Relaxed surfaces of Cd3Zr8N4Mg2Na3 (P-6m2)

Miller indices refer to the conventional cell with roughly a = 3.3 Å, c = 42.3 Å. A slab's termination, or an adsorbate's site, needn't be the most stable one. Unless it was free, the lattice is the bulk crystal's, which may come from another functional.

A (0001) slab (3 Cd, 2 Mg, 4 N, 3 Na and 8 Zr atoms), relaxed in r2SCAN with the first 16 atoms held:
20
Lattice="3.3162 0 0 -1.6581 2.8719 0 0 0 53.7953" pbc="T T F"
Mg 1.658 0.957 13.643
Zr 0 1.915 16.203
N 0 0 17.426
Zr 1.658 0.957 18.625
Cd 0 1.915 21.109
Zr 1.658 0.957 23.595
N 0 0 24.801
Zr 0 1.915 26.008
Cd 1.658 0.957 28.497
Zr 0 1.915 30.986
N 0 0 32.193
Zr 1.658 0.957 33.399
Cd 0 1.915 35.884
Zr 1.658 0.957 38.368
N 0 0 39.567
Zr 0 1.915 40.791
Na 1.658 0.957 7.536
Na 0 1.915 10.714
Mg 1.658 0.957 43.356
Na 0 1.915 46.273

A (10-11) slab (12 Cd, 8 Mg, 16 N, 12 Na and 32 Zr atoms), relaxed in r2SCAN with the first 38 atoms held:
80
Lattice="3.3162 0 0 1.6581 42.0915 0 0 0 28.9335" pbc="T T F"
Cd 1.658 41.569 11.824
N 3.316 30.459 12.024
Na 1.658 17.3 12.084
Zr 3.316 4.368 12.159
Zr 3.316 9.326 12.498
Na 1.658 23.681 12.52
N 3.316 37.816 12.527
Mg 3.316 14.296 12.838
Zr 1.658 29.173 12.896
N 1.658 3.099 13.032
Cd 1.658 34.068 13.23
Na 3.316 20.425 13.257
N 1.658 10.457 13.535
Zr 1.658 38.955 13.565
Mg 3.316 26.554 13.676
Zr 3.316 1.83 13.904
Zr 3.316 31.524 14.016
Cd 3.316 6.717 14.239
Zr 3.316 36.482 14.355
Zr 3.316 11.612 14.573
Cd 3.316 41.373 14.69
Na 3.316 17.104 14.949
N 1.658 30.263 14.889
Zr 1.658 4.172 15.024
Zr 1.658 9.13 15.363
Na 3.316 23.485 15.385
N 1.658 37.62 15.393
Mg 1.658 14.1 15.703
Zr 3.316 28.977 15.761
N 3.316 2.903 15.897
Na 1.658 20.229 16.122
Cd 3.316 33.872 16.096
N 3.316 10.261 16.4
Zr 3.316 38.759 16.43
Mg 1.658 26.358 16.541
Zr 1.658 1.634 16.77
Zr 1.658 31.328 16.881
Cd 1.658 6.521 17.104
Cd 1.658 34.452 7.7
Zr 3.316 31.893 8.449
Cd 3.316 7.083 8.703
Zr 3.316 36.886 8.795
N 1.658 30.615 9.083
Na 3.316 24.346 9.214
Zr 1.658 4.525 9.458
N 1.658 38.064 9.603
Zr 1.658 9.518 9.79
N 3.316 3.245 10.096
Na 1.658 20.924 10.053
Zr 3.316 29.407 10.07
Cd 3.316 34.261 10.467
N 3.316 10.699 10.589
Zr 3.316 39.128 10.74
Mg 1.658 26.769 10.926
Zr 1.658 2.039 11.08
Zr 1.658 31.732 11.159
Cd 1.658 6.903 11.476
Zr 1.658 36.669 11.497
Zr 1.658 11.761 11.732
Zr 1.658 36.304 17.181
Zr 1.658 11.444 17.432
Cd 1.658 41.185 17.436
Zr 3.316 3.965 17.849
N 3.316 30.128 17.83
Na 1.658 16.897 18.048
Zr 3.316 8.943 18.171
N 3.316 37.367 18.323
Mg 3.316 13.92 18.482
Zr 1.658 28.84 18.455
Na 1.658 23.308 18.613
N 1.658 2.756 18.833
Zr 1.658 38.547 19.125
N 1.658 10.001 19.292
Mg 3.316 26.33 19.267
Zr 3.316 1.477 19.468
Na 3.316 19.945 19.48
Zr 3.316 11.189 20.096
Cd 3.316 40.999 20.164
Mg 1.658 13.597 21.189
Na 3.316 16.611 21.208

A (0001) slab (6 Cd, 4 Mg, 8 N, 6 Na and 16 Zr atoms), relaxed in r2SCAN:
40
Lattice="3.3162 0 0 0 5.7438 0 0 0 56.9934" pbc="T T F"
Na 1.658 1.772 7.839
Na 1.658 4.643 10.271
Na 0 1.765 10.949
Mg 0 3.82 13.588
Mg 1.658 0.91 13.662
Zr 0 1.887 16.182
Zr 1.658 4.754 16.178
N 1.658 2.841 17.413
N 0 5.716 17.408
Zr 1.658 0.928 18.607
Zr 0 3.802 18.608
Cd 0 1.883 21.099
Cd 1.658 4.756 21.099
Zr 1.658 0.927 23.59
Zr 0 3.798 23.59
N 1.658 2.84 24.798
N 0 5.712 24.798
Zr 0 1.882 26.005
Zr 1.658 4.754 26.005
Cd 1.658 0.926 28.497
Cd 0 3.798 28.497
Zr 0 1.882 30.988
Zr 1.658 4.754 30.988
N 1.658 2.84 32.195
N 0 5.712 32.195
Zr 1.658 0.926 33.404
Zr 0 3.798 33.403
Cd 0 1.884 35.895
Cd 1.658 4.755 35.895
Zr 1.658 0.93 38.386
Zr 0 3.8 38.386
N 1.658 2.844 39.585
N 0 5.713 39.58
Zr 0 1.882 40.815
Zr 1.658 4.759 40.811
Mg 0 3.782 43.332
Mg 1.658 0.948 43.405
Na 1.658 4.637 46.044
Na 0 1.771 46.723
Na 0 4.644 49.155

A (10-14) slab (12 Cd, 8 Mg, 16 N, 12 Na and 32 Zr atoms), relaxed in r2SCAN with the first 41 atoms held:
80
Lattice="3.3162 0 0 0 43.5364 0 0 0 29.6947" pbc="T T F"
N 1.658 27.554 12.336
Cd 0 3.084 12.59
N 1.658 6.889 12.638
Na 1.658 13.884 12.567
Mg 0 10.79 12.713
Zr 1.658 36.336 12.754
Zr 1.658 0.434 12.857
Zr 0 26.121 12.937
Zr 0 33.756 13.04
Mg 1.658 23.4 13.185
N 0 42.554 13.462
Zr 0 7.817 13.884
Zr 1.658 41.138 14.067
Zr 1.658 5.228 14.168
Cd 0 30.853 14.231
Na 0 16.716 14.334
Na 1.658 20.054 14.254
N 1.658 34.667 14.282
Cd 0 38.484 14.334
Zr 1.658 28.205 14.499
N 0 26.796 15.106
Na 0 13.126 15.337
Cd 1.658 2.326 15.36
N 0 6.131 15.408
Mg 1.658 10.033 15.483
Zr 0 35.579 15.524
Zr 0 43.213 15.627
Zr 1.658 25.363 15.707
Zr 1.658 32.998 15.81
Mg 0 22.642 15.955
N 1.658 41.797 16.232
Zr 1.658 7.059 16.654
Zr 0 40.38 16.837
Zr 0 4.47 16.939
Na 0 19.296 17.024
Cd 1.658 30.096 17.001
Na 1.658 15.958 17.104
N 0 33.909 17.052
Cd 1.658 37.727 17.104
Zr 0 27.447 17.269
N 1.658 26.038 17.876
Zr 0 35.211 7.77
Cd 0 32.272 8.656
N 1.658 36.246 8.69
Zr 1.658 29.723 9.128
N 0 28.331 9.49
Cd 1.658 3.787 9.985
Zr 0 37.059 10.016
Zr 0 1.113 10.222
Zr 1.658 26.953 10.202
Zr 1.658 34.479 10.262
Mg 0 24.231 10.494
N 1.658 43.273 10.61
Na 0 20.997 11.083
Na 1.658 17.607 11.291
Zr 0 41.896 11.34
Zr 0 5.973 11.547
Cd 1.658 31.62 11.534
N 0 35.424 11.525
Cd 1.658 39.233 11.578
Zr 0 28.978 11.761
Cd 0 1.573 18.115
Zr 1.658 34.831 18.144
N 1.658 5.365 18.155
Mg 0 9.326 18.166
Zr 0 24.658 18.291
Na 1.658 12.352 18.392
Zr 1.658 42.455 18.355
Mg 1.658 21.973 18.655
N 0 41.075 19.084
Zr 0 6.356 19.415
Zr 1.658 39.702 19.472
Zr 1.658 3.741 19.663
Cd 0 37.029 19.69
Na 1.658 18.641 20.106
Na 0 15.141 20.388
Mg 1.658 8.624 20.821
N 0 4.574 20.961
Na 0 11.575 21.494
Zr 1.658 5.619 21.893

A (10-15) slab (12 Cd, 8 Mg, 16 N, 12 Na and 32 Zr atoms), relaxed in r2SCAN with the first 33 atoms held:
80
Lattice="3.3162 0 0 1.6581 44.3807 0 0 0 27.8104" pbc="T T F"
Zr 3.316 40.851 11.703
N 1.658 26.472 11.845
Cd 1.658 38.186 11.804
Zr 3.316 6.677 12.158
Zr 1.658 4.075 12.28
Mg 1.658 22.273 12.433
Zr 3.316 25.004 12.355
Zr 1.658 35.211 12.81
Zr 3.316 32.618 12.935
Na 3.316 15.531 13.162
Cd 1.658 1.105 13.288
Na 1.658 18.867 13.291
Zr 1.658 42.824 13.39
N 3.316 4.9 13.574
Mg 1.658 8.789 13.892
Na 3.316 11.885 13.939
Cd 3.316 29.647 13.942
N 3.316 41.373 13.905
Zr 1.658 26.987 14.044
N 1.658 33.45 14.231
Zr 1.658 39.921 14.42
Cd 3.316 37.257 14.521
N 3.316 25.543 14.562
Zr 1.658 5.748 14.876
Zr 3.316 3.146 14.998
Zr 1.658 24.075 15.072
Mg 3.316 21.344 15.15
Zr 3.316 34.282 15.527
Zr 1.658 31.689 15.652
Na 1.658 14.602 15.88
Cd 3.316 0.176 16.006
Na 3.316 17.937 16.009
Zr 3.316 41.895 16.107
Zr 3.316 34.271 7.75
Zr 3.316 0.222 8.105
Cd 1.658 2.864 8.089
N 3.316 43.202 8.4
Cd 3.316 31.356 8.516
N 1.658 35.237 8.716
Zr 1.658 28.806 8.769
Zr 1.658 41.792 9.034
N 3.316 27.396 9.051
Cd 3.316 39.135 9.233
Zr 3.316 4.975 9.708
Zr 1.658 25.983 9.681
Mg 3.316 23.256 9.805
Zr 3.316 36.083 10.038
Na 1.658 16.632 10.158
Na 3.316 20.005 10.193
Zr 1.658 33.469 10.243
Cd 3.316 2.008 10.674
Zr 3.316 43.764 10.686
N 1.658 5.856 10.796
Na 1.658 12.881 10.792
N 1.658 42.311 11.204
Cd 1.658 30.555 11.315
Mg 3.316 9.867 11.418
Zr 3.316 27.92 11.351
N 3.316 34.389 11.525
N 1.658 3.962 16.269
Mg 3.316 7.917 16.522
Cd 1.658 28.681 16.524
Zr 3.316 26.047 16.73
N 1.658 40.468 16.719
Na 1.658 10.922 16.944
N 3.316 32.504 17.012
Zr 3.316 39.054 17.002
Cd 1.658 36.445 17.249
N 1.658 24.64 17.352
Zr 3.316 4.876 17.587
Zr 3.316 23.234 17.634
Zr 1.658 2.251 17.673
Mg 1.658 20.52 17.801
Zr 1.658 33.457 17.988
N 3.316 3.003 19.022
Na 1.658 17.099 19.047
Mg 1.658 7.053 19.131
Na 3.316 13.584 19.107
Zr 1.658 3.987 20.017
Na 3.316 9.955 19.995

A (10-13) slab (12 Cd, 8 Mg, 16 N, 12 Na and 32 Zr atoms), relaxed in r2SCAN with the first 47 atoms held:
80
Lattice="3.3162 0 0 1.6581 42.8681 0 0 0 30.209" pbc="T T F"
Zr 1.658 35.372 11.751
Zr 1.658 7.554 11.907
Zr 1.658 27.747 12.141
Zr 3.316 42.805 12.298
Na 3.316 15.511 12.562
Mg 3.316 25.047 12.564
Cd 1.658 40.175 12.736
Mg 1.658 12.434 12.908
N 3.316 36.362 12.931
N 3.316 8.536 13.085
Cd 1.658 32.553 13.127
Cd 1.658 4.736 13.283
Zr 3.316 29.927 13.565
Zr 3.316 2.109 13.721
Na 3.316 21.777 13.848
Na 1.658 18.452 14.143
Zr 1.658 37.352 14.111
Zr 1.658 9.542 14.269
N 1.658 28.56 14.262
N 1.658 0.734 14.416
Zr 3.316 34.795 14.564
Zr 3.316 6.977 14.72
Zr 3.316 27.169 14.954
Zr 1.658 42.228 15.112
Na 1.658 14.934 15.375
Mg 1.658 24.47 15.377
Cd 3.316 39.597 15.549
Mg 3.316 11.857 15.721
N 1.658 35.784 15.744
N 1.658 7.958 15.899
Cd 3.316 31.976 15.94
Cd 3.316 4.158 16.096
Zr 1.658 29.35 16.378
Zr 1.658 1.531 16.534
Na 1.658 21.2 16.661
Zr 3.316 36.774 16.925
Na 3.316 17.875 16.956
Zr 3.316 8.965 17.082
N 3.316 27.983 17.075
N 3.316 0.157 17.23
Zr 1.658 34.218 17.377
Zr 1.658 6.399 17.533
Zr 1.658 26.592 17.767
Zr 3.316 41.651 17.925
Na 3.316 14.357 18.189
Mg 3.316 23.893 18.191
Cd 1.658 39.02 18.363
Cd 1.658 33.694 7.693
Zr 3.316 31.066 8.112
N 1.658 29.711 8.557
Zr 3.316 35.951 9.107
Zr 3.316 28.387 9.37
Mg 1.658 25.692 9.829
N 1.658 37.01 10.066
Cd 3.316 33.125 10.422
Cd 3.316 5.266 10.59
Na 1.658 22.507 10.611
Zr 1.658 30.525 10.769
Zr 1.658 2.627 11.046
Na 3.316 19.138 11.048
Zr 3.316 37.909 11.337
N 3.316 1.269 11.51
N 3.316 29.141 11.468
Mg 1.658 11.32 18.459
N 3.316 35.135 18.631
N 3.316 7.364 18.689
Cd 1.658 3.579 18.892
Zr 3.316 0.948 19.307
Zr 1.658 36.202 19.584
Na 3.316 20.691 19.778
Zr 1.658 8.427 19.891
N 3.316 42.484 20.123
Na 1.658 17.215 20.206
Zr 3.316 5.836 20.295
Zr 1.658 41.137 20.594
Cd 3.316 38.478 21.026
Mg 3.316 10.761 21.154
Na 1.658 13.765 21.356
N 1.658 6.743 21.541
Zr 3.316 7.839 22.409

A (10-12) slab (12 Cd, 8 Mg, 16 N, 12 Na and 32 Zr atoms), relaxed in r2SCAN with the first 48 atoms held:
80
Lattice="3.3162 0 0 0 42.3844 0 0 0 30.3442" pbc="T T F"
N 0 29.859 11.743
Na 1.658 23.063 11.78
N 1.658 9.801 11.898
Cd 0 6.022 12.348
Na 0 19.765 12.295
Cd 1.658 40.957 12.295
Zr 1.658 28.517 12.526
N 0 37.166 12.743
Zr 1.658 3.43 12.959
Zr 0 10.883 13.013
Mg 0 25.852 13.128
Cd 1.658 33.378 13.191
Zr 1.658 8.354 13.633
N 0 2.105 13.744
Na 0 16.337 13.759
Zr 0 30.788 13.803
Zr 1.658 38.232 13.855
Mg 1.658 13.289 14.308
Zr 1.658 0.779 14.529
Zr 0 35.711 14.476
Na 0 22.674 14.625
N 1.658 29.47 14.589
N 0 9.412 14.744
Na 1.658 19.376 15.14
Cd 0 40.568 15.14
Cd 1.658 5.633 15.193
Zr 0 28.128 15.371
N 1.658 36.777 15.588
Zr 0 3.041 15.805
Zr 1.658 10.494 15.858
Mg 1.658 25.463 15.973
Cd 0 32.989 16.036
Zr 0 7.964 16.478
N 1.658 1.716 16.59
Na 1.658 15.948 16.604
Zr 1.658 30.398 16.648
Zr 0 37.843 16.7
Mg 0 12.9 17.153
Zr 1.658 35.322 17.322
Zr 0 0.39 17.375
N 0 29.081 17.434
Na 1.658 22.285 17.471
N 1.658 9.022 17.589
Cd 0 5.244 18.039
Na 0 18.987 17.986
Cd 1.658 40.179 17.986
Zr 1.658 27.739 18.217
N 0 36.387 18.434
Cd 1.658 34.134 7.706
Zr 0 31.532 8.278
N 1.658 30.207 8.82
Zr 0 36.492 8.956
Cd 1.658 6.379 9.629
Zr 0 28.941 9.717
N 1.658 37.614 9.842
Zr 0 3.766 10.261
Mg 1.658 26.267 10.387
Cd 0 33.759 10.448
N 1.658 2.451 10.821
Zr 0 8.717 10.953
Zr 1.658 31.188 10.963
Zr 0 38.597 11.048
Zr 1.658 36.092 11.636
Zr 0 1.181 11.724
Zr 1.658 2.639 18.611
Zr 0 10.138 18.698
Mg 0 25.116 18.757
Zr 1.658 7.59 19.268
Zr 1.658 37.481 19.374
N 0 1.366 19.514
Na 0 15.555 19.684
Mg 1.658 12.545 19.915
Zr 1.658 0.052 20.071
N 0 8.573 20.455
Na 0 22.023 20.617
Cd 0 39.821 20.698
Zr 1.658 9.708 21.336
Na 1.658 18.552 21.322
Mg 0 12.033 22.6
Na 1.658 15.052 22.808

A (10-10) slab (12 Cd, 8 Mg, 16 N, 12 Na and 32 Zr atoms), relaxed in r2SCAN with the first 40 atoms held:
80
Lattice="3.3162 0 0 0 41.9934 0 0 0 27.445" pbc="T T F"
Cd 1.658 0 11.329
Zr 1.658 4.902 11.329
Zr 1.658 9.872 11.329
Mg 1.658 14.853 11.329
Na 1.658 20.997 11.329
Mg 1.658 27.14 11.329
Zr 1.658 32.122 11.329
Zr 1.658 37.091 11.329
N 0 3.696 12.287
N 0 11.07 12.287
N 0 30.923 12.287
N 0 38.298 12.287
Zr 1.658 2.489 13.244
Cd 1.658 7.388 13.244
Zr 1.658 12.294 13.244
Na 1.658 17.799 13.244
Na 1.658 24.195 13.244
Zr 1.658 29.699 13.244
Cd 1.658 34.606 13.244
Zr 1.658 39.505 13.244
Cd 0 0 14.201
Zr 0 4.902 14.201
Zr 0 9.872 14.201
Mg 0 14.853 14.201
Na 0 20.997 14.201
Mg 0 27.14 14.201
Zr 0 32.122 14.201
Zr 0 37.091 14.201
N 1.658 3.696 15.158
N 1.658 11.07 15.158
N 1.658 30.923 15.158
N 1.658 38.298 15.158
Zr 0 2.489 16.116
Cd 0 7.388 16.116
Zr 0 12.294 16.116
Na 0 17.799 16.116
Na 0 24.195 16.116
Zr 0 29.699 16.116
Cd 0 34.606 16.116
Zr 0 39.505 16.116
Cd 1.658 7.377 7.699
Cd 1.658 34.617 7.699
Zr 0 4.874 8.623
Zr 0 9.882 8.616
Zr 0 32.112 8.616
Zr 0 37.119 8.623
N 1.658 3.641 9.346
N 1.658 11.115 9.332
N 1.658 30.879 9.332
N 1.658 38.352 9.346
Na 0 17.563 10.015
Na 0 24.43 10.015
Zr 0 2.505 10.412
Zr 0 12.252 10.4
Zr 0 29.741 10.4
Zr 0 39.488 10.412
Cd 0 7.384 10.474
Cd 0 34.609 10.474
Cd 1.658 0 16.955
Zr 1.658 4.888 17.033
Zr 1.658 9.865 17.021
Mg 1.658 14.868 16.985
Mg 1.658 27.126 16.985
Zr 1.658 32.128 17.021
Zr 1.658 37.105 17.033
Na 1.658 20.997 17.492
N 0 3.75 18.098
N 0 10.994 18.074
N 0 31 18.074
N 0 38.244 18.098
Zr 1.658 2.518 18.819
Zr 1.658 12.235 18.794
Zr 1.658 29.759 18.794
Zr 1.658 39.476 18.819
Na 1.658 17.772 19.393
Na 1.658 24.221 19.393
Cd 0 0 19.683
Mg 0 14.714 19.693
Mg 0 27.279 19.693
Na 0 20.997 20.747

A (10-16) slab (12 Cd, 8 Mg, 16 N, 12 Na and 32 Zr atoms), relaxed in r2SCAN with the first 35 atoms held:
80
Lattice="3.3162 0 0 0 45.3913 0 0 0 25.9563" pbc="T T F"
Zr 0 26.81 10.927
Cd 1.658 29.471 10.985
Zr 0 42.658 11.222
Cd 1.658 45.321 11.28
N 1.658 25.337 11.358
N 0 33.25 11.501
N 1.658 41.179 11.65
Mg 1.658 21.111 11.693
N 0 3.7 11.792
Zr 0 23.842 11.779
Na 0 14.337 12.018
Cd 1.658 37.033 12.018
Zr 0 39.699 12.077
Mg 1.658 7.563 12.343
Na 1.658 17.659 12.346
Na 0 10.652 12.575
Zr 0 31.407 12.814
Zr 1.658 34.003 12.844
Zr 0 1.864 13.108
Zr 1.658 4.469 13.142
Zr 1.658 25.72 13.584
Cd 0 28.381 13.642
Zr 1.658 41.568 13.879
Cd 0 44.231 13.937
N 0 24.247 14.015
N 1.658 32.16 14.157
N 0 40.089 14.307
N 1.658 2.61 14.449
Mg 0 20.021 14.35
Zr 1.658 22.752 14.436
Na 1.658 13.247 14.675
Cd 0 35.943 14.675
Zr 1.658 38.609 14.734
Mg 0 6.473 15
Na 0 16.569 15.003
Zr 0 33.371 7.726
Zr 0 3.851 8.029
Cd 0 30.406 8.302
Zr 1.658 27.831 8.393
Cd 0 0.865 8.596
N 0 26.409 8.605
N 1.658 34.278 8.749
Zr 1.658 43.667 8.691
N 0 42.242 8.904
N 1.658 4.762 9.043
Na 1.658 15.606 9.085
Mg 0 22.239 9.132
Zr 1.658 24.967 9.163
Na 0 18.975 9.326
Na 1.658 11.798 9.489
Cd 0 38.135 9.506
Zr 1.658 40.803 9.454
Mg 0 8.749 9.929
Zr 0 35.039 10.122
Zr 1.658 32.423 10.167
Zr 0 5.501 10.449
Zr 1.658 2.889 10.457
Na 1.658 9.468 15.525
Zr 1.658 30.376 15.539
Zr 0 32.992 15.489
Zr 1.658 0.823 15.816
Zr 0 3.473 15.793
Zr 0 24.633 16.206
Cd 1.658 27.291 16.152
Cd 1.658 43.129 16.448
Zr 0 40.466 16.502
N 1.658 23.191 16.744
Mg 1.658 19.047 16.947
Zr 0 21.769 16.943
N 0 31.14 16.911
N 1.658 39.027 17.052
N 0 1.593 17.159
Cd 1.658 35.023 17.347
Zr 0 37.604 17.268
Mg 1.658 5.542 17.522
Na 0 12.033 17.828
Zr 1.658 32.053 17.93
Na 1.658 15.549 17.985
Zr 1.658 2.493 18.212
Na 0 8.388 18.564

A (10-16) slab (12 Cd, 8 Mg, 16 N, 12 Na and 32 Zr atoms), relaxed in r2SCAN with the first 33 atoms held:
80
Lattice="3.3162 0 0 0 45.3913 0 0 0 25.6617" pbc="T T F"
Zr 0 1.628 10.927
Cd 1.658 4.291 10.985
N 1.658 29.698 11.063
N 0 37.611 11.206
N 1.658 0.148 11.355
Mg 1.658 25.472 11.399
N 0 8.061 11.498
Zr 0 28.203 11.484
Na 0 18.698 11.723
Cd 1.658 41.394 11.723
Zr 0 44.06 11.782
Mg 1.658 11.924 12.048
Na 1.658 22.02 12.052
Na 0 15.013 12.281
Zr 0 35.768 12.519
Zr 1.658 38.364 12.55
Zr 0 6.225 12.814
Zr 1.658 8.83 12.848
Zr 1.658 30.081 13.29
Cd 0 32.742 13.347
Zr 1.658 0.538 13.584
Cd 0 3.2 13.642
N 0 28.608 13.72
N 1.658 36.521 13.863
N 0 44.45 14.012
Mg 0 24.382 14.055
Zr 1.658 27.113 14.141
N 1.658 6.971 14.155
Na 1.658 17.608 14.38
Cd 0 40.304 14.38
Zr 1.658 42.969 14.439
Mg 0 10.834 14.705
Na 0 20.93 14.709
Zr 0 8.22 7.734
Zr 1.658 32.108 8.084
Cd 0 5.233 8.299
N 0 30.705 8.293
Zr 1.658 2.642 8.394
Cd 0 34.629 8.438
N 0 1.222 8.605
N 1.658 9.125 8.75
Na 1.658 19.952 8.787
Mg 0 26.559 8.846
Zr 1.658 29.275 8.875
N 1.658 38.603 8.872
Na 0 23.309 9.032
Na 1.658 16.166 9.195
Cd 0 42.496 9.244
Zr 1.658 45.171 9.166
Mg 0 13.119 9.633
Zr 0 39.432 9.743
Zr 1.658 36.837 9.87
Zr 1.658 7.25 10.162
Zr 0 9.863 10.159
Zr 0 31.159 10.619
Cd 1.658 33.747 10.875
Zr 1.658 34.682 15.149
Na 1.658 13.831 15.229
Zr 0 37.287 15.247
Zr 1.658 5.179 15.52
Zr 0 7.832 15.499
Zr 0 29.023 15.91
Cd 1.658 31.679 15.98
Cd 1.658 2.08 16.16
Zr 0 44.799 16.214
N 1.658 27.57 16.44
N 0 35.425 16.491
Zr 0 26.147 16.645
Mg 1.658 23.421 16.652
N 1.658 43.345 16.763
N 0 5.948 16.863
Zr 0 41.923 16.964
Cd 1.658 39.285 17.063
Mg 1.658 9.9 17.226
Na 0 16.397 17.53
Na 1.658 19.914 17.688
Zr 0 33.659 17.732
Zr 1.658 36.204 17.768
Zr 1.658 6.848 17.916
Na 0 12.747 18.262
